Relaxed structures: Ti3Fe on amorphous HfO2

The learned potential PET-MAD made the oxide and the electrode by melting and quenching. DFT then relaxed the atoms toward forces of 0.1 eV/Å.

A periodic stack of oxide and electrode (Fe19Hf42O84Ti56), relaxed in r2SCAN:
201
Lattice="10.5 0 0 0 10.5 0 0 0 25.1845" pbc="T T T"
Hf 4.651 10.305 0.048
Hf 10.406 9.016 0.153
Hf 1.278 1.492 0.325
O 0.452 5.346 0.513
Hf 7.867 1.403 0.67
O 7.997 5.184 0.661
O 5.867 2.091 0.848
O 9.825 2.432 0.761
O 9.074 7.705 0.971
O 8.986 10.273 1.155
O 1.182 10.257 1.301
O 1.123 7.838 1.478
O 6.441 10.243 1.569
O 3.87 9.344 1.742
O 6.882 7.154 1.842
O 2.622 5.317 1.852
O 5.749 4.564 1.952
O 1.409 2.486 2.152
O 7.884 2.808 2.314
Hf 7.976 8.853 2.296
Hf 0.97 6.13 2.43
Hf 7.471 5.405 2.704
Hf 2.127 9.166 2.746
O 4.06 1.321 2.75
Hf 5.674 2.732 2.894
Hf 9.953 2.937 2.89
O 9.662 4.971 2.998
Hf 5.178 10.139 3.25
O 9.486 8.932 3.619
O 1.372 0.279 3.844
Hf 2.502 2.073 3.904
O 1.98 7.336 3.899
O 6.613 8.899 3.914
O 6.248 1.17 4.146
O 9.255 1.592 4.239
O 4.132 3.394 4.164
O 6.77 3.993 4.329
O 3.635 9.385 4.297
O 0.928 3.376 4.486
O 7.776 6.491 4.542
O 4.812 6.277 4.792
Hf 10.095 10.336 4.852
Hf 3.613 7.663 5.325
Hf 7.544 1.78 5.625
Hf 5.159 4.491 5.562
Hf 7.174 8.189 5.728
O 8.205 10.002 5.824
O 2.516 1.773 5.959
Hf 8.668 5.427 6.062
O 0.863 9.385 6.123
O 8.593 3.422 6.437
O 5.244 8.536 6.432
Hf 1.469 3.623 6.491
O 8.98 7.45 6.617
O 5.898 2.807 6.673
O 3.378 4.259 6.665
O 0.202 5.382 6.743
O 2.633 7.127 6.978
Hf 0.567 7.588 7.001
Ti 1.588 0.542 7.261
Ti 8.485 10.361 7.811
Ti 4.095 2.339 7.918
Ti 9.525 2.311 7.907
Ti 5.191 10.028 7.854
Fe 6.476 1.46 7.999
Ti 6.996 4.043 8.014
Ti 3.503 5.365 8.348
Ti 8.512 7.538 8.636
Ti 5.989 6.951 8.689
Ti 2.945 8.216 8.725
Fe 1.29 2.572 8.8
Ti 10.387 5.032 8.863
Fe 2.921 0.185 9.013
Fe 6.961 9.682 9.376
Ti 0.396 8.73 9.579
Fe 7.926 5.372 9.669
Fe 9.339 3.191 9.93
Fe 2.574 4.23 9.993
Ti 0.447 1.048 10.075
Ti 7.672 1.475 10.095
Ti 5.227 3.826 10.121
Fe 5.292 1.235 10.24
Ti 1.614 6.403 10.569
Ti 4.229 6.671 10.575
Ti 4.824 9.373 10.564
Ti 3.148 1.809 10.796
Fe 2.4 9.139 10.809
Fe 7.097 7.7 10.928
Ti 8.906 9.316 11.005
Ti 9.272 6.426 11.135
Ti 0.558 3.893 11.439
Ti 7.958 3.806 11.639
Ti 6.261 5.731 11.949
Ti 3.363 4.675 12.287
Ti 6.913 10.273 12.346
Ti 5.539 2.48 12.388
Fe 0.408 8.225 12.458
Ti 1.302 10.298 12.524
Ti 9.562 1.805 12.568
Ti 3.12 7.874 12.677
Fe 5.579 8.304 12.722
Ti 4.224 0.155 13.138
Ti 1.843 2.267 13.288
Ti 0.533 6.191 13.416
Ti 7.965 7.44 13.384
Ti 9.438 9.932 14.011
Ti 9.059 4.444 14.214
Ti 7.552 1.738 14.353
Ti 5.253 6.932 14.419
Ti 6.196 4.428 14.543
Fe 0.938 3.979 14.648
Ti 3.908 3.003 14.7
Ti 1.524 8.37 14.787
Fe 4.135 8.94 15.014
Fe 5.372 1.033 15.138
Ti 2.89 5.734 15.114
Fe 9.665 7.617 15.057
Ti 6.616 9.418 15.063
Ti 10.374 1.677 15.387
Ti 2.81 0.395 15.493
Ti 7.925 6.174 16.138
Fe 0.615 9.881 16.148
Fe 7.265 3.382 16.285
Fe 4.705 4.963 16.441
Ti 0.484 6.116 16.381
Ti 1.919 3.442 16.729
Ti 8.983 9.247 16.693
Ti 9.447 3.836 17.021
Ti 2.914 8.409 17.032
Ti 7.509 1.304 17.13
Ti 4.965 2.751 17.237
Ti 5.369 7.153 17.352
Ti 5.134 10.177 17.379
Ti 2.963 5.753 17.887
O 7.323 6.485 17.967
O 2.749 2.412 18.349
O 1.042 6.689 18.31
Hf 2.057 0.483 18.37
O 8.883 9.085 18.675
O 9.17 4.313 18.913
O 7.865 1.427 19.036
Hf 7.114 4.471 18.982
O 2.36 8.947 19.036
O 4.086 0.274 19.174
O 5.376 3.205 19.166
Hf 0.353 8.463 19.155
O 5.374 7.275 19.333
O 6.209 9.645 19.332
O 0.334 0.18 19.356
Hf 0.296 5.208 19.642
Hf 7.411 7.824 19.575
Hf 5.855 1.215 19.848
O 2.725 5.373 19.867
Hf 3.316 3.379 20.004
Hf 4.27 8.789 19.952
O 9.594 6.991 20.063
Hf 8.971 0.232 20.181
O 1.062 3.359 20.344
O 7.245 5.986 20.455
O 7.324 3.607 21.02
O 4.434 2.062 21.137
O 8.29 8.964 21.233
O 0.473 8.922 21.257
O 7.157 0.755 21.422
O 9.693 1.413 21.615
O 0.626 5.902 21.698
O 3.017 7.955 21.662
O 5.268 9.077 21.79
Hf 2.621 5.896 21.878
O 4.728 5.916 21.854
O 2.805 3.788 22.126
Hf 0.835 2.582 22.158
Hf 6.562 5.32 22.2
Hf 9.729 7.526 22.237
O 2.216 1.054 22.286
Hf 7.924 2.357 22.545
O 6.809 7.358 22.712
O 9.631 3.515 22.833
Hf 1.803 9.558 22.763
Hf 7.023 9.646 22.838
O 5.9 3.425 23.079
Hf 4.086 2.234 23.16
Hf 4.688 7.637 23.204
O 5.313 0.677 23.515
O 8.758 5.905 23.481
O 0.675 8.046 23.657
O 8.695 8.612 23.808
O 7.885 0.711 23.914
O 2.995 6.261 23.873
O 3.415 9.13 24.018
O 0.547 0.144 24.078
O 1.258 3.266 24.251
O 5.849 5.898 24.345
O 7.814 3.119 24.535
O 5.965 8.743 24.539
Hf 9.547 4.299 24.698
O 4.023 3.695 24.784
Hf 7.552 7.068 24.83
O 3.186 1.228 24.913
Hf 2.434 4.843 25.136
Hf 6.027 4.031 25.171

A periodic stack of oxide and electrode (Fe19Hf42O84Ti56), relaxed in r2SCAN:
201
Lattice="10.5 0 0 0 10.5 0 0 0 25.1513" pbc="T T T"
Hf 8.455 5.834 0.024
O 9.958 0.547 0.143
O 7.097 1.229 0.069
O 4.252 3.961 0.173
O 1.748 6.353 0.346
Hf 3.258 2.207 0.444
Hf 6.549 3.25 0.717
O 8.518 3.831 0.723
Hf 5.669 0.129 1.023
O 4.438 8.999 1.023
Hf 5.962 7.26 1.135
O 10.036 5.814 1.248
O 7.181 9.243 1.229
O 1.841 8.843 1.313
O 4.051 6.585 1.367
O 9.797 8.598 1.445
O 5.024 2.043 1.674
Hf 0.14 3.939 1.666
O 2.585 0.748 1.833
O 2.244 3.336 1.885
O 7.732 6.484 1.935
Hf 0.356 10.374 1.852
Hf 0.748 7.186 2.166
O 5.756 4.572 2.275
O 0.13 1.924 2.403
Hf 3.723 4.872 2.352
O 7.319 2.545 2.751
Hf 8.207 8.466 2.931
Hf 3.345 9.441 2.942
O 9.062 10.47 2.928
O 5.582 0.004 2.985
O 1.273 5.278 3.012
O 6.118 7.878 3.116
O 9.316 4.056 3.485
Hf 7.389 4.83 3.457
O 2.229 7.779 3.545
Hf 2.136 1.865 3.659
Hf 8.989 1.784 3.831
Hf 5.616 1.896 3.847
O 9.838 7.385 3.784
O 1.358 10.278 3.8
O 3.781 3.193 3.905
O 4.085 5.809 4.07
O 3.689 0.653 4.238
O 0.622 2.792 4.723
O 7.491 6.366 4.67
O 4.257 8.694 4.746
O 6.234 3.874 4.823
O 7.269 1.228 4.938
Hf 0.419 4.76 4.879
O 7.88 8.912 4.896
Hf 6.091 7.789 5.242
Hf 2.894 7.151 5.401
O 9.812 0.741 5.451
Hf 4.402 4.326 5.585
O 2.295 5.131 5.639
Hf 9.098 7.296 5.853
Hf 0.75 9.813 5.994
O 4.803 2.026 6.112
O 9.472 5.336 6.087
O 0.835 7.487 6.059
Hf 4.192 10.42 6.112
O 4.747 6.49 6.331
Hf 8.029 0.063 6.501
O 2.656 9.115 6.601
O 6.002 9.596 6.559
Ti 0.445 2.144 6.671
O 9.503 9.094 6.85
O 7.362 7.365 6.962
Ti 3.075 2.057 7.53
Ti 2.12 4.516 7.539
Ti 6.01 2.157 7.741
Ti 9.811 4.664 7.934
Ti 1.384 7.314 8.069
Ti 4.254 6.313 8.253
Ti 2.437 9.923 8.531
Fe 0.379 0.795 8.642
Ti 8.844 2.116 8.678
Ti 5.837 9.874 8.698
Ti 7.368 7.423 8.835
Ti 9.897 9.252 8.854
Fe 4.293 1.026 9.108
Fe 1.008 5.444 9.343
Ti 4.388 3.613 9.418
Fe 7.948 0.012 9.547
Ti 1.193 2.954 9.657
Ti 7.158 4.664 9.747
Ti 9.655 6.569 10.125
Fe 9.41 3.977 10.204
Fe 5.566 6.471 10.265
Ti 4.042 8.293 10.27
Ti 6.649 1.947 10.503
Ti 3.035 5.656 10.739
Ti 2.01 0.603 10.975
Ti 9.683 1.125 10.971
Ti 1.404 8.204 10.968
Ti 6.715 8.736 11.147
Fe 3.704 2.512 11.432
Ti 4.663 0.171 11.53
Ti 9.336 8.937 11.694
Ti 5.498 4.377 11.971
Fe 0.928 2.54 12.052
Ti 0.338 4.989 12.087
Fe 7.279 0.225 12.243
Ti 8.365 3.456 12.308
Ti 7.904 6.226 12.35
Fe 2.477 6.652 12.728
Ti 4.783 7.271 12.836
Fe 2.86 9.15 13.006
Ti 2.685 4.152 13.08
Ti 6.079 2.005 13.347
Ti 0.814 10.243 13.304
Ti 8.998 0.968 13.605
Ti 3.16 1.46 13.553
Ti 0.265 7.426 13.558
Ti 7.65 8.775 13.776
Fe 6.77 4.208 14.093
Ti 0.588 2.727 14.274
Ti 5.124 10.022 14.256
Fe 1.052 5.471 14.825
Ti 4.617 4.654 14.86
Ti 9.259 4.814 14.87
Fe 9.699 9.329 14.928
Ti 6.707 6.475 15.005
Ti 3.026 6.853 15.17
Fe 8.326 2.617 15.26
Ti 2.516 9.467 15.255
Fe 8.875 6.983 15.549
Fe 2.657 3.542 15.617
Ti 7.335 0.68 15.795
Ti 5.059 2.046 15.763
Fe 5.301 8.275 15.793
Ti 10.313 0.579 16.069
Ti 0.4 7.638 16.358
Ti 2.498 1.47 16.547
Fe 0.259 3.077 16.608
Ti 6.681 4.152 16.608
Ti 7.818 8.701 16.625
Ti 1.365 5.021 17.183
Ti 5.082 10.051 17.2
Ti 4.146 3.789 17.549
Ti 5.257 6.537 17.453
Ti 8.877 2.727 17.695
Hf 8.513 6.292 18.142
O 0.279 6.623 18.115
O 7.791 4.299 18.284
O 2.528 1.25 18.539
O 8.11 8.312 18.532
Hf 1.09 2.602 19.01
O 6.392 6.366 19.047
O 1.718 4.546 19.219
O 5.298 10.194 19.158
O 4.393 3.275 19.526
O 9.686 2.486 19.552
Hf 6.122 4.516 19.713
Hf 7.245 9.674 19.78
Hf 4.04 1.157 19.87
Hf 0.811 6.376 20.061
O 9.059 0.026 20.228
O 9.263 6.008 20.212
O 2.827 6.479 20.521
O 2.939 10.12 20.838
O 2.281 2.422 20.914
O 7.578 3.653 20.9
Hf 3.01 4.361 21.012
O 0.788 8.198 20.965
O 6.772 0.926 21.078
Hf 8.579 1.855 21.118
O 7.883 8.579 21.409
O 4.962 4.835 21.471
O 5.028 8.182 21.519
Hf 3.064 8.203 21.599
O 0.826 5.075 21.672
Hf 9.901 9.402 21.743
O 4.464 1.458 21.939
Hf 8.87 4.988 21.873
O 0.57 0.548 22.319
O 9.562 3.126 22.455
Hf 2.721 0.675 22.621
O 7.163 5.853 22.587
Hf 6.516 7.821 22.758
O 8.553 0.824 23.031
Hf 6.146 1.179 23.12
O 3.03 4.435 23.074
O 2.279 7.051 23.162
O 2.975 9.372 23.421
Hf 5.104 4.888 23.549
O 9.725 5.766 23.588
O 9.653 8.797 23.564
O 6.229 3.147 23.695
Hf 1.265 5.367 23.712
O 6.507 9.713 23.69
Hf 10.383 1.848 23.806
O 4.894 7.011 24.069
O 1.908 1.675 24.182
O 4.486 0.966 24.484
O 7.532 7.603 24.653
Hf 8.387 9.735 24.718
O 0.542 3.654 24.826
Hf 3.062 7.819 24.938
O 6.463 5.28 25.147

A periodic stack of oxide and electrode (Fe19Hf42O84Ti56), relaxed in r2SCAN:
201
Lattice="10.5 0 0 0 10.5 0 0 0 24.7242" pbc="T T T"
O 2.984 1.018 0.233
O 5.369 3.508 0.179
O 2.887 4.114 0.204
O 6.554 5.755 0.166
O 7.15 8.675 0.275
Hf 0.85 3.938 0.368
O 4.384 9.047 0.379
O 9.569 10.439 0.517
Hf 1.229 0.036 0.593
O 9.442 7.462 0.609
Hf 7.51 3.807 0.676
Hf 4.565 5.434 0.76
O 9.508 2.54 0.891
O 3.025 6.885 1.058
O 5.519 1.016 1.188
Hf 3.73 2.549 1.297
Hf 0.861 7.115 1.373
Hf 7.618 7.075 1.469
O 1.724 2.882 2.034
O 0.655 5.186 2.028
O 5.523 6.991 2.189
O 1.99 8.975 2.215
O 7.789 5.128 2.339
Hf 3.93 8.378 2.303
Hf 9.163 1.091 2.356
O 7.429 2.51 2.359
O 0.641 0.5 2.462
O 4.422 4.427 2.486
O 7.587 10.496 3.063
Hf 5.885 1.172 3.176
O 4.018 2.027 3.261
O 4.813 9.856 3.25
O 0.134 7.738 3.445
O 7.804 7.658 3.447
Hf 0.937 3.785 3.691
O 9.628 2.516 3.756
Hf 0.917 9.569 3.892
Hf 8.06 3.922 3.978
Hf 5.991 6.804 4.236
O 3.896 7.594 4.237
O 9.864 4.912 4.302
Hf 4.207 3.774 4.402
O 6.197 3.049 4.461
O 9.687 10.492 4.462
O 2.447 4.782 4.584
Hf 9.52 6.758 4.967
Hf 7.728 9.685 4.987
O 2.474 10.065 4.961
O 7.448 5.637 5.129
O 5.898 0.446 5.182
O 1.235 2.401 5.244
O 4.888 5.443 5.45
O 6.166 8.36 5.404
Hf 4.358 9.441 5.378
Hf 9.89 1.682 5.89
O 0.921 6.774 5.891
O 8.363 3.161 5.956
O 8.774 8.342 6.025
O 4.121 2.657 6.137
Hf 2.894 6.295 6.169
O 8.074 0.614 6.415
Hf 6.463 2.155 6.418
Hf 2.465 1.4 6.721
O 0.627 0.382 6.818
O 3.873 7.977 6.857
Ti 6.311 5.308 7.108
O 3.93 10.49 7.12
Ti 8.71 4.128 7.734
Ti 0.254 6.276 7.705
Ti 4.025 3.689 7.882
Ti 8.501 7.782 7.922
Ti 5.286 7.437 8.354
Ti 7.861 0.596 8.456
Ti 3.027 8.998 8.488
Ti 0.933 3.684 8.593
Ti 0.382 0.581 8.705
Ti 4.917 0.693 8.707
Ti 6.373 3.062 9.032
Fe 7.366 6.039 9.032
Fe 9.279 2.487 9.108
Ti 2.366 6.163 9.406
Ti 2.679 2.054 9.642
Ti 0.366 8.232 9.578
Fe 9.105 10.063 9.905
Ti 5.053 5.321 10.042
Ti 6.87 8.964 9.966
Ti 10.27 5.459 10.277
Fe 8.76 7.365 10.407
Ti 8.068 4.199 10.804
Ti 1.827 9.95 10.909
Ti 10.334 2.083 11.05
Ti 4.171 7.953 11.032
Fe 6.425 6.694 11.239
Ti 4.735 2.878 11.273
Ti 4.778 0.121 11.367
Ti 7.425 1.286 11.464
Ti 2.144 4.357 11.474
Ti 9.561 9.422 12.031
Fe 3.899 5.946 12.135
Ti 1.197 7.21 12.051
Ti 2.304 1.746 12.519
Ti 8.646 6.624 12.628
Ti 6.265 4.743 12.706
Ti 6.702 8.819 12.687
Fe 3.124 9.89 12.803
Ti 10.079 4.125 12.981
Fe 7.982 3.121 13.245
Fe 7.27 0.478 13.655
Ti 5.138 1.578 13.661
Ti 3.844 4.103 13.706
Ti 9.681 1.421 13.791
Ti 3.3 7.521 13.889
Fe 4.909 9.5 14.028
Ti 1.131 9.563 14
Fe 8.856 9.285 14.175
Fe 0.101 7.307 14.267
Ti 1.384 5.438 14.404
Ti 5.926 6.811 14.454
Fe 2.807 1.085 14.709
Ti 1.695 3.02 14.968
Ti 8.207 5.246 15.028
Fe 8.207 7.498 15.178
Fe 5.734 4.03 15.259
Ti 7.15 2.122 15.5
Ti 6.438 9.577 15.648
Fe 8.906 0.541 15.798
Ti 9.847 3.458 15.867
Fe 4.507 7.895 16.031
Fe 10.351 9.108 16.017
Ti 1.817 7.354 16.125
Ti 3.125 9.799 16.098
Ti 4.01 5.449 16.202
Ti 4.187 2.353 16.315
Ti 0.74 0.871 16.419
Ti 9.695 6.68 17.105
Ti 6.939 7.007 17.18
Ti 6.731 4.173 17.354
Ti 8.429 9.553 17.532
O 2.007 0.11 17.766
O 1.127 6.764 17.839
Ti 8.674 2.051 17.886
Fe 9.035 4.454 17.856
Hf 1.407 4.615 17.979
O 3.415 5.165 18.034
Ti 5.176 8.794 18.096
O 4.011 1.919 18.287
O 8.442 7.692 18.438
Hf 1.028 8.851 18.413
O 7.989 0.539 19.001
O 1.26 2.796 18.968
Hf 5.878 1.607 19.051
Hf 4.934 5.929 19.129
O 5.797 3.93 19.196
Hf 2.43 1.225 19.44
O 9.2 3.162 19.488
O 5.544 10.133 19.541
O 4.407 7.85 19.655
O 0.21 7.818 20.03
O 0.014 10.371 20.009
O 2.385 9.535 20.05
Hf 7.551 4.13 20.294
O 1.745 4.852 20.374
Hf 8.803 7.153 20.377
O 6.855 6.278 20.452
Hf 8.789 0.344 20.845
Hf 0.296 3.403 20.794
O 3.884 1.019 20.861
O 6.711 2.157 20.92
Hf 4.255 9.416 20.935
O 4.456 5.588 21.122
O 9.315 5.173 21.195
O 8.258 8.938 21.181
O 1.536 1.838 21.295
Hf 0.948 8.996 21.559
O 9.36 2.121 21.843
Hf 2.744 5.197 22.047
O 2.294 7.266 22.081
O 6.672 4.458 22.28
Hf 6.006 6.377 22.395
O 3.785 3.259 22.511
O 10.201 7.665 22.512
O 5.081 8.385 22.539
O 2.711 9.807 22.61
Hf 5.791 2.719 22.72
O 0.816 4.215 22.739
O 10.124 10.188 22.67
Hf 2.848 1.445 22.751
O 7.927 6.934 22.883
O 4.949 0.885 23.129
Hf 9.855 5.774 23.1
O 7.675 0.007 23.224
Hf 8.741 8.77 23.544
O 4.197 6.139 23.564
Hf 9.28 1.445 23.747
Hf 3.195 7.989 23.759
O 7.438 2.384 23.942
O 0.881 1.726 24.022
O 0.979 5.972 24.383
O 9.131 4.643 24.508
Hf 5.886 10.233 24.452
O 1.383 8.675 24.561

A periodic stack of oxide and electrode (Fe19Hf42O84Ti56), relaxed in r2SCAN:
201
Lattice="10.5 0 0 0 10.5 0 0 0 24.5683" pbc="T T T"
Hf 5.163 1.64 0.119
Hf 7.874 4.552 0.107
Hf 8.217 9.051 0.184
Hf 5.19 6.649 0.345
O 1.436 0.068 0.605
O 3.993 0.12 0.926
O 6.469 8.356 0.87
O 9.392 7.548 0.979
O 1.512 7.826 0.99
O 1.157 5.295 1.133
O 6.624 0.663 1.218
O 6.569 5.473 1.414
O 3.765 5.383 1.488
O 3.948 7.962 1.546
O 2.287 2.834 1.63
O 10.02 1.976 1.675
O 5.045 2.851 1.679
O 9.013 4.54 1.769
O 8.925 9.865 1.88
Hf 0.412 3.741 2.341
Hf 2.265 0.684 2.383
Hf 2.443 6.673 2.399
Hf 5.457 9.569 2.386
Hf 8.094 1.217 2.534
Hf 9.941 8.289 2.825
Hf 4.145 3.915 3.012
O 0.947 9.725 3.121
Hf 7.463 5.062 3.277
O 7.696 3.033 3.424
O 3.727 10.219 3.415
O 0.739 6.859 3.497
O 8.383 6.863 3.515
O 6.784 0.095 3.639
O 2.211 4.677 3.569
O 1.412 1.616 3.908
O 5.476 5.063 4.027
O 5.479 8.385 3.96
O 10.44 3.824 4.249
O 9.019 1.039 4.389
O 3.867 2.577 4.476
O 3.182 7.096 4.465
O 9.322 9.051 4.613
Hf 0.318 0.042 4.977
Hf 3.936 8.986 5.111
Hf 1.847 3.036 5.34
O 8.13 4.937 5.327
Hf 1.566 6.061 5.298
Hf 8.899 2.929 5.353
Hf 8.622 7.074 5.545
Hf 7.545 10.425 5.583
O 2.045 9.729 5.729
O 5.164 0.03 5.949
O 6.997 1.954 5.897
O 3.084 4.699 5.986
O 0.26 1.901 6.074
Hf 4.796 5.882 6.082
O 0.027 7.074 6.078
Hf 4.904 2.112 6.181
O 7.849 8.644 6.546
O 0.759 4.528 6.662
O 5.593 4.049 6.759
O 4.846 7.903 6.763
O 2.915 2.196 6.865
Ti 7.407 5.042 7.31
Ti 1.579 9.553 7.67
Ti 10.135 1.343 7.849
Ti 6.702 7.653 7.809
Ti 7.516 2.012 7.88
Ti 5.126 9.892 7.865
Ti 2.36 4.592 7.999
Ti 0.457 6.743 7.98
Ti 9.966 4.021 8.243
Ti 9.209 9.338 8.208
Ti 3.383 7.445 8.439
Ti 2.879 1.576 8.774
Ti 5.154 3.884 8.774
Fe 7.245 10.413 8.925
Fe 3.231 9.739 9.29
Ti 8.762 6.266 9.508
Fe 0.813 0.354 9.587
Fe 0.849 8.312 9.613
Fe 0.862 2.939 9.695
Fe 3.72 5.533 9.725
Ti 5.758 1.374 9.844
Fe 1.192 5.678 9.929
Ti 7.523 3.923 10.006
Ti 5.923 6.295 9.985
Fe 3.07 3.262 10.298
Ti 8.883 1.253 10.373
Ti 7.865 8.565 10.496
Ti 5.071 9.23 10.617
Ti 10.031 4.204 11.053
Ti 3.088 7.09 11.306
Ti 2.079 9.632 11.32
Fe 9.873 9.75 11.358
Fe 7.13 0.078 11.579
Ti 3.993 1.347 11.618
Ti 0.062 7.193 11.591
Ti 4.897 4.267 11.695
Ti 1.024 1.674 11.765
Ti 1.942 4.694 12.039
Ti 7.672 5.572 12.091
Ti 6.917 2.502 12.445
Ti 5.777 7.527 12.626
Fe 8.941 3.451 12.941
Fe 3.776 8.775 12.925
Fe 2.981 3.058 13.187
Ti 8.874 0.878 13.287
Ti 8.381 8.532 13.367
Ti 0.42 9.674 13.421
Ti 6.071 10.292 13.611
Ti 2.911 0.405 13.816
Ti 4.066 5.636 13.951
Ti 1.845 7.417 14.006
Ti 4.798 2.561 14.315
Ti 0.767 3.016 14.272
Ti 9.704 5.532 14.281
Ti 6.692 4.751 14.425
Fe 1.632 5.172 14.427
Fe 7.043 6.985 14.686
Ti 8.559 2.961 15.23
Ti 4.603 8.351 15.174
Fe 8.557 10.144 15.29
Fe 6.723 1.531 15.437
Fe 2.689 1.614 15.586
Ti 9.942 8.249 15.723
Ti 0.185 0.727 15.801
Fe 3.056 6.712 15.979
Ti 2.278 9.271 16.025
Ti 4.857 0.495 16.214
Ti 3.047 3.887 16.18
Ti 6.968 8.711 16.41
Ti 8.079 5.603 16.629
Ti 5.268 6.169 16.598
Ti 1.087 6.04 16.712
Ti 5.982 3.553 16.834
Ti 10.478 3.317 17.056
Ti 8.137 1.086 17.287
O 10.316 7.576 17.617
O 0.414 1.172 17.86
Hf 2.506 1.298 18.028
O 2.379 9.536 18.031
O 4.512 0.476 18.215
O 2.916 3.278 18.188
Hf 4.303 8.708 18.15
Hf 0.342 9.475 18.329
O 6.549 8.81 18.569
O 8.467 5.519 18.662
O 5.745 3.562 18.795
O 4.782 6.717 18.791
O 9.693 3.194 18.877
Hf 3.458 5.075 18.911
O 1.534 5.677 18.888
Hf 6.803 6.797 18.983
O 9.105 10.288 18.968
O 7.49 1.696 19.122
Hf 10.267 6.455 19.379
Hf 7.765 3.737 19.528
Hf 5.35 1.721 19.648
O 1.146 0.268 20.035
Hf 9.985 1.553 20.047
O 8.465 7.654 20.127
O 0.656 8.17 20.082
Hf 7.675 9.593 20.215
O 3.55 1.705 20.512
O 5.918 0.005 20.559
O 3.612 8.873 20.651
O 4.03 4.747 20.835
O 6.866 5.392 20.795
O 0.911 2.813 21.086
O 8.797 3.041 21.244
O 9.784 5.635 21.18
O 8.645 0.49 21.339
O 6.224 2.754 21.323
Hf 1.759 9.291 21.338
O 6.778 8.392 21.844
Hf 8.129 6.744 22.034
Hf 2.397 1.78 22.123
Hf 5.429 4.498 22.117
Hf 5.002 9.457 22.063
Hf 10.384 4.034 22.373
O 0.803 0.499 22.551
Hf 7.679 1.758 22.608
O 3.218 10.371 22.77
O 6.013 0.533 23.131
O 9.201 8.06 23.146
O 1.506 8.235 23.079
O 1.365 5.331 23.172
O 3.755 2.691 23.432
O 6.704 5.926 23.389
O 9.242 5.509 23.571
O 4.443 8.138 23.572
O 1.201 2.853 23.681
O 9.138 2.912 23.702
O 4.235 5.278 23.653
O 6.563 3.15 23.899
O 8.72 0.381 23.957
Hf 0.304 6.912 24.124
Hf 0.013 1.233 24.314
Hf 2.619 4.262 24.458
Hf 2.843 9.076 24.517
